Relaxed structures: P3121 Se(10-10) on P42/mnm MnF2(100)

3 cells of Se(10-10) on 4 of MnF2(100), with [0001] along [010]; the film is strained by +1.7% and −3.9% in the plane and +2.7% along its normal. The learned potential PET-MAD placed the film on the substrate, for up to three pairs of terminations. DFT then relaxed up to 6 Å on each side of the interface, with the rest of the substrate held and the rest of the film rigid, and the same atoms of each slab alone.

The interface (F64Mn32Se54), relaxed in r2SCAN+rVV10:
150
Lattice="0 4.8354 0 -13.1587 0 0 0 0 56" pbc="T T F"
F -9.869 1.47 7.206
F -6.579 1.47 7.206
F -3.29 1.47 7.206
F 0 1.47 7.206
Mn -11.514 2.418 8.154
Mn -8.224 2.418 8.154
Mn -4.934 2.418 8.154
Mn -1.645 2.418 8.154
F -9.869 3.366 9.102
F -6.579 3.366 9.102
F -3.29 3.366 9.102
F 0 3.366 9.102
F -11.514 0.948 9.624
F -8.224 0.948 9.624
F -4.934 0.948 9.624
F -1.645 0.948 9.624
Mn -9.869 0 10.572
Mn -6.579 0 10.572
Mn -3.29 0 10.572
Mn 0 0 10.572
F -11.514 3.887 11.52
F -8.224 3.887 11.52
F -4.934 3.887 11.52
F -1.645 3.887 11.52
F -9.869 1.47 12.041
F -6.579 1.47 12.041
F -3.29 1.47 12.041
F 0 1.47 12.041
Mn -11.514 2.418 12.989
Mn -8.224 2.418 12.989
Mn -4.934 2.418 12.989
Mn -1.645 2.418 12.989
F -9.869 3.366 13.938
F -6.579 3.366 13.938
F -3.29 3.366 13.938
F 0 3.366 13.938
F -11.514 0.948 14.459
F -8.224 0.948 14.459
F -4.934 0.948 14.459
F -1.645 0.948 14.459
Mn -9.869 0 15.407
Mn -6.579 0 15.407
Mn -3.29 0 15.407
Mn 0 0 15.407
F -11.514 3.887 16.355
F -8.224 3.887 16.355
F -4.934 3.887 16.355
F -1.645 3.887 16.355
F -9.869 1.47 16.877
F -6.579 1.47 16.877
F -3.29 1.47 16.877
F 0 1.47 16.877
Mn -11.514 2.418 17.825
Mn -8.224 2.418 17.825
Mn -4.934 2.418 17.825
Mn -1.645 2.418 17.825
F -9.869 3.366 18.773
F -6.579 3.366 18.773
F -3.29 3.366 18.773
F 0 3.366 18.773
F -11.514 0.948 19.295
F -8.224 0.948 19.295
F -4.934 0.948 19.295
F -1.645 0.948 19.295
Mn -9.869 0 20.243
Mn -6.579 0 20.243
Mn -3.29 0 20.243
Mn 0 0 20.243
F -11.508 3.864 21.167
F -8.219 3.866 21.189
F -4.939 3.871 21.184
F -1.651 3.872 21.162
F -13.154 1.43 21.738
F -9.854 1.436 21.744
F -6.58 1.446 21.75
F -3.307 1.445 21.739
Mn -1.658 2.416 22.642
Mn -11.5 2.4 22.655
Mn -8.212 2.399 22.7
Mn -4.944 2.422 22.694
F -13.157 3.425 23.465
F -9.862 3.402 23.545
F -3.291 3.429 23.545
F -6.585 3.41 23.605
F -11.496 1.008 24.218
F -1.633 1.058 24.203
F -8.24 1.004 24.274
F -4.948 1.042 24.256
Mn -13.151 4.771 25.007
Mn -9.889 4.724 25.131
Mn -3.266 4.811 25.095
Mn -6.578 4.778 25.178
F -11.566 3.787 25.8
F -1.597 3.927 25.832
F -8.255 3.885 25.97
F -4.889 3.965 25.962
Se -11.731 1.452 27.563
Se -7.597 1.427 27.653
Se -3.421 1.289 27.76
Se -1.877 2.87 28.607
Se -6.17 3.041 28.635
Se -10.403 3.088 28.645
Se -12 4.687 29.285
Se -7.651 4.668 29.427
Se -3.308 4.482 29.497
Se -9.889 1.391 31.586
Se -5.447 1.391 31.587
Se -1.13 1.381 31.582
Se -12.772 3.009 32.395
Se -8.37 3.008 32.42
Se -3.95 3.006 32.475
Se -9.864 4.618 33.327
Se -5.478 4.618 33.327
Se -1.091 4.618 33.327
Se -12.062 1.383 35.399
Se -7.676 1.383 35.399
Se -3.29 1.383 35.399
Se -10.588 3.001 36.277
Se -6.202 3.001 36.277
Se -1.815 3.001 36.277
Se -12.057 4.618 37.161
Se -7.671 4.618 37.161
Se -3.284 4.618 37.161
Se -9.869 1.383 39.233
Se -5.483 1.383 39.233
Se -1.097 1.383 39.233
Se -12.781 3.001 40.111
Se -8.395 3.001 40.111
Se -4.008 3.001 40.111
Se -9.864 4.618 40.995
Se -5.478 4.618 40.995
Se -1.091 4.618 40.995
Se -12.062 1.383 43.067
Se -7.676 1.383 43.067
Se -3.29 1.383 43.067
Se -10.588 3.001 43.944
Se -6.202 3.001 43.944
Se -1.815 3.001 43.944
Se -12.066 4.618 44.813
Se -7.68 4.618 44.813
Se -3.293 4.618 44.813
Se -9.872 1.487 47.023
Se -5.485 1.487 47.023
Se -1.099 1.487 47.023
Se -12.789 3.085 47.947
Se -8.403 3.085 47.947
Se -4.017 3.085 47.947
Se -9.869 4.721 48.757
Se -5.482 4.721 48.757
Se -1.096 4.721 48.757

The strained slab of P3121 Se(10-10) alone (Se54), relaxed in r2SCAN+rVV10:
54
Lattice="0 4.8354 0 -13.1587 0 0 0 0 34.56" pbc="T T F"
Se -12.041 1.275 6.736
Se -7.656 1.281 6.741
Se -3.271 1.274 6.74
Se -10.581 2.909 7.589
Se -6.194 2.915 7.59
Se -1.808 2.908 7.588
Se -12.064 4.533 8.484
Se -7.676 4.539 8.488
Se -3.289 4.531 8.487
Se -9.875 1.37 10.661
Se -5.487 1.37 10.661
Se -1.102 1.37 10.661
Se -12.767 2.991 11.535
Se -8.381 2.99 11.536
Se -3.994 2.991 11.537
Se -9.886 4.608 12.413
Se -5.499 4.608 12.413
Se -1.113 4.608 12.413
Se -12.084 1.373 14.485
Se -7.697 1.373 14.485
Se -3.311 1.373 14.485
Se -10.61 2.991 15.363
Se -6.223 2.991 15.363
Se -1.837 2.991 15.363
Se -12.079 4.608 16.247
Se -7.692 4.608 16.247
Se -3.306 4.608 16.247
Se -9.891 1.373 18.319
Se -5.504 1.373 18.319
Se -1.118 1.373 18.319
Se -12.803 2.991 19.197
Se -8.416 2.991 19.197
Se -4.03 2.991 19.197
Se -9.886 4.608 20.081
Se -5.499 4.608 20.081
Se -1.113 4.608 20.081
Se -12.084 1.373 22.153
Se -7.697 1.373 22.153
Se -3.311 1.373 22.153
Se -10.61 2.991 23.031
Se -6.223 2.991 23.031
Se -1.837 2.991 23.031
Se -12.087 4.608 23.9
Se -7.701 4.608 23.9
Se -3.315 4.608 23.9
Se -9.893 1.478 26.11
Se -5.507 1.478 26.11
Se -1.121 1.478 26.11
Se -12.811 3.075 27.033
Se -8.425 3.075 27.033
Se -4.038 3.075 27.033
Se -9.89 4.711 27.843
Se -5.504 4.711 27.843
Se -1.118 4.711 27.843
